Relaxed crystal structures

Er2Co2Sn (Cmmm), relaxed in r2SCAN:
{"group": "Cmmm", "cell": {"a": 3.779, "b": 13.656, "c": 3.901}, "sites": [["Er", "4i", 0, 0.1361, 0], ["Co", "4j", 0, 0.2934, 0.5], ["Sn", "2c", 0.5, 0, 0.5]]}
